Relaxed point defects in Pb4Zr3TiO12 (I4mm)

Each is one defect in a periodic cell, named by the atoms that it adds and removes. Nearby atoms may have rearranged, and its site needn't be the most stable one. Unless it was free, the lattice is the bulk crystal's, which may come from another functional.

Zr in place of one Pb atom (O48Pb15Ti4Zr13, charge +2), loosely relaxed in r2SCAN:
80
Lattice="-8.1478 8.1478 0 8.1478 8.1478 0 0 8.1478 -8.5596" pbc="T T T"
Pb -5.969 14.349 -8.452
Pb 2.062 18.246 -8.545
Pb -1.837 10.149 -8.418
Pb -1.927 14.497 -8.414
Pb 2.145 14.463 -8.433
Pb -1.719 18.26 -8.374
Pb -1.884 22.2 -8.367
O 0.253 11.589 -8.057
O -4.238 16.103 -8.078
O 3.908 16.174 -8.107
O -0.071 16.439 -8.074
O -0.162 20.29 -8.104
O -4.136 12.372 -8
O 4.064 12.391 -7.954
O 0.433 8.767 -7.887
Ti -4.037 12.22 -6.235
Ti 4.097 12.234 -6.174
O -0.36 6.171 -6.074
Zr 0.11 12.164 -6.099
O -0.338 14.194 -6.111
Zr -4.079 16.306 -6.097
Zr 0.033 16.277 -6.071
Zr 4.1 16.338 -6.114
Zr 0.072 20.402 -6.099
Zr 0.088 8.211 -5.972
O -4.332 10.277 -5.993
O -2.023 8.468 -5.892
O 3.921 10.267 -5.863
O -2.121 11.995 -5.906
O -2.062 16.454 -5.868
O 6.004 12.122 -5.843
O -6.058 12.384 -5.828
O 2.127 12.4 -5.771
O 2.036 16.066 -5.803
O 0.003 18.352 -5.756
O -3.977 14.15 -5.742
O 4.202 14.226 -5.749
O 2.062 7.956 -5.592
O 0.133 10.217 -5.416
Pb 6.087 10.264 -4.315
Pb -1.946 14.106 -4.292
Pb 6.144 14.171 -4.274
Pb -1.967 10.244 -4.202
Pb -5.865 10.321 -4.23
Pb 2.34 14.178 -4.162
Pb 2.28 10.239 -4.108
Pb -5.744 14.175 -4.104
O -0.137 4.271 -3.867
O 4.097 8.182 -3.789
O -4.121 8.36 -3.805
O 4.088 12.2 -3.751
O -0.087 12.429 -3.839
O -0.128 16.027 -3.797
O -0.106 8.018 -3.679
O -4.182 12.035 -3.692
Ti -0.072 16.147 -2.034
Zr -0.052 4.204 -1.902
Ti 0.024 8.158 -1.901
Zr 0.02 12.224 -1.853
O 0.018 1.942 -1.756
Zr 4.17 8.134 -1.8
Zr -4.055 8.196 -1.804
Zr 4.109 12.218 -1.762
Zr -4.102 12.162 -1.691
O 3.831 6.073 -1.591
O -4.246 6.154 -1.595
O -6.296 8.248 -1.562
O 1.936 8.196 -1.562
O -0.067 10.126 -1.645
O 1.921 3.861 -1.461
O 6.228 8.139 -1.468
O -2.024 8.172 -1.502
O -2.072 12.249 -1.502
O 2.026 12.16 -1.503
O -0.036 6.195 -1.431
O 4.031 10.165 -1.442
O -0.012 14.34 -1.434
O -2.003 4.054 -1.329
O -4.482 10.145 -1.183
Zr -6.541 10.074 -0.469

Zr in place of one Pb atom (O48Pb15Ti4Zr13), loosely relaxed in r2SCAN:
80
Lattice="-8.1478 8.1478 0 8.1478 8.1478 0 0 8.1478 -8.5596" pbc="T T T"
Pb 1.993 18.348 -8.554
Pb -6.068 14.281 -8.527
Pb -1.852 10.124 -8.438
Pb 5.985 14.358 -8.405
Pb 1.996 14.512 -8.37
Pb -1.736 18.35 -8.359
Pb -1.923 14.565 -8.238
O -0.105 8.494 -8.147
O -3.891 15.909 -8.088
O 4.163 16.128 -8.091
O -0.097 20.19 -8.085
O 0.177 11.518 -7.978
O -4.092 12.358 -8.024
O -0.16 16.261 -8.007
O 4.186 12.382 -7.89
O 2.095 9.122 -6.984
Zr 0.272 8.257 -6.161
Ti -4.044 12.257 -6.245
Zr -4.256 16.397 -6.16
Ti 4.145 12.278 -6.116
Zr 4.128 16.351 -6.091
Zr 0.064 20.415 -6.093
O -0.176 6.182 -6.011
Zr 0.052 12.154 -6.041
O -0.226 14.18 -5.97
Zr -0.006 16.297 -5.981
O -4.194 10.252 -5.931
O -2.109 12.03 -5.857
O -6.032 12.252 -5.899
O 2.038 16.07 -5.934
O -1.971 8.258 -5.779
O 2.144 12.284 -5.772
O -3.978 14.118 -5.781
O -2.133 16.23 -5.773
O -0.163 18.337 -5.815
O 4.179 10.297 -5.746
O 6.056 12.25 -5.739
O 4.171 14.232 -5.707
O 0.019 10.148 -5.46
Pb -1.892 6.213 -4.321
Pb 2.147 6.357 -4.278
Pb 6.061 10.327 -4.276
Pb -2.15 14.3 -4.321
Pb -2.028 10.248 -4.193
Pb -5.834 10.41 -4.207
Pb 2.301 14.252 -4.172
Pb 2.217 10.509 -4.087
O 3.947 8.089 -3.855
O -0.027 4.164 -3.85
O -4.2 8.319 -3.767
O 0.073 12.234 -3.794
O 0.073 7.978 -3.661
O 3.99 12.194 -3.731
O -0.009 16.12 -3.733
O -4.14 11.861 -3.598
Zr 0.004 4.145 -1.894
Ti 0.012 8.103 -1.878
Zr 4.059 8.124 -1.853
Ti -0.096 16.201 -1.947
Zr -4.036 8.169 -1.752
Zr -0.041 12.249 -1.809
O 0.024 1.923 -1.677
O -4.373 6.134 -1.678
Zr 4.142 12.237 -1.744
O -1.978 8.106 -1.621
O 6.149 8.098 -1.65
Zr -4.133 12.139 -1.636
O -1.991 4.003 -1.472
O 4.096 6.047 -1.474
O 0.043 10.051 -1.541
O 3.938 10.157 -1.531
O -2.072 11.988 -1.497
O -0.01 14.312 -1.48
O 0.055 6.144 -1.419
O 1.969 8.096 -1.401
O -6.269 8.213 -1.386
O 2.003 12.149 -1.41
O 1.951 3.79 -1.271
O -4.442 10.08 -1.052
Zr -6.505 9.992 -0.257

Zr in place of one Pb atom (O48Pb15Ti4Zr13, charge -2), loosely relaxed in r2SCAN:
80
Lattice="-8.1478 8.1478 0 8.1478 8.1478 0 0 8.1478 -8.5596" pbc="T T T"
Pb 6.29 14.441 -8.491
Pb 1.915 18.393 -8.521
Pb -2.223 14.281 -8.435
Pb 1.882 14.566 -8.442
Pb -1.978 18.371 -8.423
Pb -6.064 14.383 -8.168
O 8.007 16.094 -8.233
O -4.071 15.801 -8.115
O 3.975 16.176 -8.075
O 0.026 20.329 -8.064
Zr 2.266 10.989 -7.998
O 0.303 11.782 -7.985
O -4.104 12.417 -7.98
O 0.158 16.282 -8.039
O 3.942 12.195 -7.85
O 2.048 9.179 -7.194
Zr 0.279 8.203 -6.301
Ti -4.055 12.267 -6.183
Zr -4.347 16.357 -6.155
Zr -0.05 16.301 -6.057
Zr 4.113 16.294 -6.098
Zr -0.014 20.404 -6.051
O 2.132 11.881 -6.031
O -1.981 8.134 -5.862
O -4.097 10.232 -5.893
O 4.245 10.196 -5.904
O -2.078 12.107 -5.946
O -6.034 12.198 -5.884
Zr -0.014 12.185 -5.945
O 6.036 12.235 -5.892
Ti 4.148 12.327 -5.91
O 0.167 14.213 -5.889
O -2.107 16.184 -5.881
O -0.131 6.17 -5.763
O -0.042 18.337 -5.783
O -3.996 14.134 -5.731
O 3.982 14.194 -5.725
O -0.032 10.098 -5.561
O 2.044 16.304 -5.639
Pb 2.026 6.387 -4.371
Pb -2.114 10.2 -4.265
Pb 5.941 10.156 -4.285
Pb -5.944 10.364 -4.286
Pb -1.865 6.394 -4.156
Pb -2.227 14.446 -4.18
Pb 1.917 9.972 -4.134
Pb 1.929 14.56 -4.034
O 4.121 12.07 -3.888
O -0.045 4.081 -3.791
O 4.19 8.11 -3.82
O -0.036 12.251 -3.817
O -3.984 8.298 -3.733
O -4.054 11.947 -3.739
O -0.103 16.113 -3.737
O -0.139 8.066 -3.543
Zr 4.078 12.221 -1.901
Ti 0.033 16.297 -1.879
Zr 0.019 4.043 -1.837
Zr 4.069 8.131 -1.784
Zr -4.057 12.203 -1.801
Zr 0.016 12.249 -1.822
O 1.924 16.103 -1.829
O -0.093 1.889 -1.655
O -3.812 6.096 -1.746
Ti -0.084 8.14 -1.741
Zr -4.154 8.18 -1.714
O 4.126 6.056 -1.58
O 1.967 8.124 -1.572
O 2.059 12.091 -1.569
O -0.198 14.251 -1.629
O 6.129 8.114 -1.535
O 0.034 10.084 -1.453
O -2.05 11.943 -1.464
O 2.043 3.902 -1.354
O -1.997 3.969 -1.369
O -0.018 6.128 -1.425
O -2 8.246 -1.399
O 4.149 10.17 -1.445
O -4.296 10.152 -1.018
Pb -1.918 1.968 -0.027

Zr in place of one Pb atom (O48Pb15Ti4Zr13, charge +1, atomic moments summing to 0.6 μB), loosely relaxed in r2SCAN:
80
Lattice="-8.1478 8.1478 0 8.1478 8.1478 0 0 8.1478 -8.5596" pbc="T T T"
Pb -1.861 10.133 -8.432
Pb 5.995 14.347 -8.422
Pb 2.066 14.466 -8.409
Pb -1.729 18.266 -8.372
Pb -1.87 14.551 -8.29
O -0.127 8.506 -8.117
O -3.753 16.011 -8.076
O 4.158 16.122 -8.101
O -0.08 20.236 -8.1
O 0.151 11.498 -7.972
O -4.093 12.292 -8.03
O -0.239 16.289 -7.995
O 4.201 12.43 -7.884
O 2.089 9.02 -6.891
Ti -4.061 12.248 -6.257
Zr -4.174 16.381 -6.156
Zr 0.194 8.266 -6.129
Ti 4.151 12.285 -6.108
Zr 4.12 16.349 -6.098
Zr 0.058 20.404 -6.115
O -0.113 6.189 -5.979
Zr 0.071 12.156 -6.035
O -0.276 14.188 -5.988
Zr 0.005 16.287 -5.978
O -4.166 10.258 -5.905
O -6.027 12.243 -5.884
O 2.04 16.079 -5.945
O -1.976 8.23 -5.776
O 4.208 10.315 -5.767
O -2.14 12.095 -5.819
O 2.149 12.292 -5.802
O -4.039 14.152 -5.796
O -0.17 18.339 -5.83
O 6.077 12.284 -5.71
O 4.179 14.241 -5.69
O -2.131 16.276 -5.676
O -0.046 10.168 -5.47
Pb -1.901 6.194 -4.312
Pb 6.084 10.309 -4.279
Pb -2.114 14.221 -4.341
Pb -2.065 10.279 -4.213
Pb -5.859 10.382 -4.194
Pb -5.981 14.317 -4.221
Pb 2.26 10.5 -4.086
Pb 2.32 14.259 -4.145
O 3.789 8.121 -3.874
O 0.068 4.167 -3.833
O -4.217 8.317 -3.76
O 0.048 12.276 -3.81
O 0.164 8 -3.704
O 3.965 12.211 -3.741
O 0.028 16.122 -3.732
O -4.219 11.922 -3.587
Ti -0.094 16.203 -1.955
Zr 0.015 4.124 -1.874
Ti 0.04 8.113 -1.925
Zr 4.048 8.136 -1.879
Zr -0.049 12.233 -1.824
O 0.054 1.904 -1.667
O -1.955 8.133 -1.682
O 6.137 8.09 -1.69
Zr -4.019 8.171 -1.748
Zr 4.141 12.245 -1.748
O -4.343 6.141 -1.641
O 0.051 10.068 -1.561
O 3.908 10.164 -1.57
Zr -4.137 12.124 -1.609
O -1.989 3.968 -1.499
O 0.067 6.144 -1.464
O 3.973 6.054 -1.504
O -2.082 12.05 -1.518
O 0.01 14.318 -1.467
O 1.957 8.101 -1.394
O 2.007 12.179 -1.424
O -6.263 8.202 -1.337
O 1.947 3.789 -1.214
O -4.453 10.082 -1.04
Zr -6.521 9.965 -0.206
Pb 2.005 10.213 -0.011
Pb 2.013 14.248 -0.007
